Relaxed crystal structures

ScZr4N4 (C2/m), relaxed in r2SCAN:
{"group": "C2/m", "cell": {"a": 10.787, "b": 3.241, "c": 7.934, "beta": 120.29}, "sites": [["Sc", "2a", 0, 0, 0], ["Zr", "4i", 0.2049, 0, 0.8037], ["Zr", "4i", 0.3964, 0, 0.6105], ["N", "4i", 0.1999, 0, 0.2972], ["N", "4i", 0.4002, 0, 0.0975]]}
